Relaxed structures: In0.125Ga0.875As0.125Sb0.875/In0.125Ga0.875Sb on GaSb(001)

Each layer is strained to the substrate's lattice, and an alloy is one quasirandom cell.

A superlattice of the two layers (As3Ga41In7Sb45), relaxed in r2SCAN:
96
Lattice="8.6394 0 0 0 8.6394 0 0 0 36.936" pbc="T T T"
Ga 0.021 4.337 0.745
Ga 4.298 4.328 0.819
In 0.111 8.62 0.829
Ga 4.205 8.619 0.866
Sb 6.403 0.004 2.35
Sb 2.14 4.331 2.319
Sb 6.498 4.315 2.287
As 2.24 8.634 2.384
Ga 2.164 2.078 3.782
Ga 6.474 6.467 3.828
Ga 2.178 6.566 3.755
Ga 6.485 2.171 3.852
Sb 4.308 2.155 5.337
Sb 0.033 6.499 5.294
Sb 4.295 6.485 5.308
Sb 0.018 2.139 5.372
Ga 4.284 4.335 6.818
Ga 4.301 8.625 6.848
Ga 0.034 4.364 6.857
Ga 0.014 8.593 6.884
Sb 6.446 4.425 8.319
Sb 6.458 8.534 8.345
Sb 2.192 4.343 8.404
Sb 2.175 8.619 8.422
Ga 2.181 2.173 9.895
In 6.463 2.16 9.919
Ga 2.257 6.47 9.983
Ga 6.349 6.482 9.99
Sb 8.634 6.419 11.39
Sb 4.217 2.136 11.536
Sb 0.103 2.23 11.479
As 4.289 6.505 11.455
Ga 4.295 4.438 12.862
Ga 0.014 4.352 12.997
Ga 4.218 8.528 12.992
In 0.104 8.615 13.092
Sb 6.427 4.346 14.434
Sb 2.206 4.357 14.459
As 2.285 8.607 14.566
Sb 6.365 8.617 14.556
Ga 2.235 2.095 15.914
Ga 2.21 6.549 15.948
Ga 6.405 2.196 15.991
Ga 6.438 6.446 16.043
Sb 0.02 2.227 17.391
Sb 0.039 6.424 17.429
Sb 4.299 2.163 17.586
Sb 4.284 6.477 17.572
Ga 0.056 4.325 19.01
In 0.021 0.01 19.066
Ga 4.274 4.332 19.103
Ga 4.299 8.627 19.104
Sb 6.506 4.402 20.519
Sb 2.237 0.009 20.738
Sb 2.143 4.315 20.663
Sb 6.401 8.555 20.653
Ga 2.178 2.179 22.237
In 6.482 2.196 22.205
Ga 6.477 6.444 22.2
Ga 2.17 6.463 22.222
Sb -0.001 6.475 23.745
Sb 0.087 2.161 23.83
Sb 4.25 2.174 23.841
Sb 4.327 6.457 23.753
Ga 0.017 4.337 25.318
Ga 4.31 4.336 25.317
Ga 0.014 8.619 25.313
Ga 4.312 8.617 25.309
Sb 2.176 4.334 26.842
Sb 6.47 4.321 26.82
Sb 6.483 8.637 26.834
Sb 2.162 8.623 26.857
Ga 2.176 2.172 28.366
Ga 6.465 2.17 28.358
Ga 2.175 6.466 28.368
Ga 6.465 6.468 28.358
Sb 0.008 6.398 29.845
Sb 4.324 2.151 29.925
Sb 8.636 2.241 29.862
Sb 4.311 6.485 29.904
Ga 4.319 4.331 31.429
Ga 0.007 4.332 31.467
In 0.021 8.628 31.482
Ga 4.3 8.623 31.461
Sb 2.189 4.321 32.992
Sb 6.458 4.395 32.966
Sb 6.382 8.543 33.046
Sb 2.258 0.004 33.124
Ga 2.215 2.206 34.587
In 6.434 2.166 34.629
Ga 2.2 6.44 34.582
Ga 6.431 6.453 34.624
Sb 0.11 2.228 36.141
Sb 0.014 6.411 36.065
Sb 4.292 6.468 36.21
Sb 4.214 2.156 36.289
